Relaxed surfaces of BaPrCuFeO5 (P4mm)

Miller indices refer to the conventional cell with roughly a = 4.0 Å, c = 8.0 Å. A slab's termination, or an adsorbate's site, needn't be the most stable one. Unless it was free, the lattice is the bulk crystal's, which may come from another functional.

A (110) slab (6 Ba, 6 Cu, 6 Fe, 30 O and 6 Pr atoms), relaxed in r2SCAN+U with the first 26 atoms held:
54
Lattice="5.552 0 0 0 15.7037 0 0 0 24.1279" pbc="T T F"
O 1.388 2.121 9.425
O 4.164 2.121 9.425
O 1.388 5.197 9.425
O 4.164 5.197 9.425
O 1.388 9.973 9.425
O 4.164 9.973 9.425
O 1.388 13.049 9.425
O 4.164 13.049 9.425
Cu 2.776 1.934 10.813
Pr 0 3.678 10.813
Fe 2.776 5.677 10.813
O 2.776 7.518 10.813
Ba 0 7.822 10.813
Cu 2.776 9.786 10.813
Pr 0 11.53 10.813
Fe 2.776 13.529 10.813
O 2.776 15.37 10.813
Ba 0 15.673 10.813
O 1.388 2.121 12.201
O 4.164 2.121 12.201
O 1.388 5.197 12.201
O 4.164 5.197 12.201
O 1.388 9.973 12.201
O 4.164 9.973 12.201
O 1.388 13.049 12.201
O 4.164 13.049 12.201
O 1.317 2.14 6.857
O 4.235 2.139 6.857
O 1.314 5.444 6.86
O 4.237 5.442 6.86
Ba 2.776 0.274 7.628
Pr 2.775 3.722 7.759
O 0.002 15.33 7.773
Ba 2.776 7.293 7.851
Fe 5.551 5.6 7.99
Cu 0 2.039 8.063
O 5.545 7.549 8.104
Cu 0.007 9.368 8.169
Pr 2.777 11.412 8.334
Fe 0.001 13.69 8.326
Pr 2.776 11.412 13.293
Fe 0 13.686 13.303
O 5.549 7.549 13.524
Cu 0 9.368 13.457
Cu 5.551 2.039 13.564
Fe 5.55 5.6 13.637
Ba 2.775 7.292 13.776
Pr 2.775 3.721 13.867
O 5.551 15.32 13.875
Ba 2.776 0.271 14.006
O 1.316 2.139 14.77
O 4.234 2.139 14.77
O 1.313 5.442 14.767
O 4.236 5.441 14.767
